Relaxed structures: Hg0.6875Cd0.3125Te/Zn0.375Cd0.625Te on CdTe(001)

Each layer is strained to the substrate's lattice, and an alloy is one quasirandom cell.

A superlattice of the two layers (Cd21Hg18Te48Zn9), relaxed in r2SCAN:
96
Lattice="9.232 0 0 0 9.232 0 0 0 38.0513" pbc="T T T"
Hg 4.616 4.528 0.807
Hg 0 0.07 0.875
Cd 4.616 0.062 0.867
Hg 0 4.532 0.869
Te 2.313 0.025 2.499
Te 6.919 0.026 2.498
Te 2.322 4.579 2.48
Te 6.91 4.579 2.48
Hg 2.312 6.912 4.09
Hg 6.92 6.912 4.089
Hg 2.313 2.309 4.166
Hg 6.919 2.309 4.165
Te -0.001 6.921 5.737
Te 4.616 6.918 5.747
Te 0 2.307 5.787
Te 4.616 2.307 5.8
Hg 0.002 4.63 7.398
Cd 4.619 4.628 7.402
Hg 0 9.215 7.4
Hg 4.617 9.212 7.407
Te 2.314 4.622 9.035
Te 6.919 4.617 9.039
Te 2.309 9.225 9.047
Te 6.925 9.23 9.052
Hg 2.317 2.311 10.676
Cd 6.919 2.314 10.675
Cd 2.315 6.917 10.675
Cd 6.916 6.917 10.671
Te 4.623 2.322 12.333
Te 9.231 2.316 12.305
Te -0.001 6.919 12.28
Te 4.616 6.914 12.31
Hg 0 4.628 13.938
Cd 4.613 9.222 13.931
Hg 9.23 9.224 13.919
Hg 4.617 4.627 13.997
Te 2.284 4.646 15.607
Te 6.949 4.647 15.61
Te 2.304 9.207 15.553
Te 6.924 9.208 15.555
Hg 2.273 2.291 17.164
Hg 6.959 2.291 17.166
Hg 2.27 6.949 17.266
Hg 6.962 6.95 17.269
Te 0 2.218 18.844
Te 4.615 2.312 18.751
Te 4.615 6.924 18.872
Te 0.001 7.038 18.97
Zn 0.001 0.067 20.393
Cd 4.616 0.053 20.425
Cd 0 4.578 20.411
Cd 4.615 4.567 20.428
Te 2.189 0.124 21.918
Te 7.043 0.124 21.917
Te 2.304 4.504 22.048
Te 6.928 4.504 22.048
Zn 2.266 2.273 23.497
Zn 6.965 2.273 23.496
Cd 2.262 6.971 23.455
Cd 6.969 6.971 23.454
Te 4.616 2.191 24.853
Te 0 2.306 24.976
Te 4.616 7.026 25.001
Te -0.001 6.924 25.123
Zn -0.001 0.033 26.435
Zn 4.616 0.031 26.409
Zn -0.001 4.582 26.444
Cd 4.615 4.566 26.435
Te 2.31 0.01 27.806
Te 6.921 0.01 27.807
Te 2.193 4.617 27.934
Te 7.038 4.617 27.935
Cd 2.259 2.266 29.492
Cd 6.972 2.266 29.492
Cd 2.261 6.979 29.513
Cd 6.971 6.979 29.513
Te 4.616 2.305 31.031
Te 4.616 6.925 31.094
Te 0 2.184 31.174
Te 0 7.052 31.233
Zn 0 0.034 32.73
Cd 4.616 0.03 32.691
Cd 0 4.592 32.679
Cd 4.616 4.584 32.682
Te 2.213 0.096 34.223
Te 7.018 0.096 34.224
Te 2.307 4.513 34.306
Te 6.924 4.513 34.306
Zn 2.287 2.281 35.754
Zn 6.945 2.281 35.754
Cd 2.292 6.944 35.772
Cd 6.94 6.945 35.772
Te 4.616 2.264 37.136
Te 0 2.298 37.181
Te 0 6.92 37.396
Te 4.616 6.942 37.358
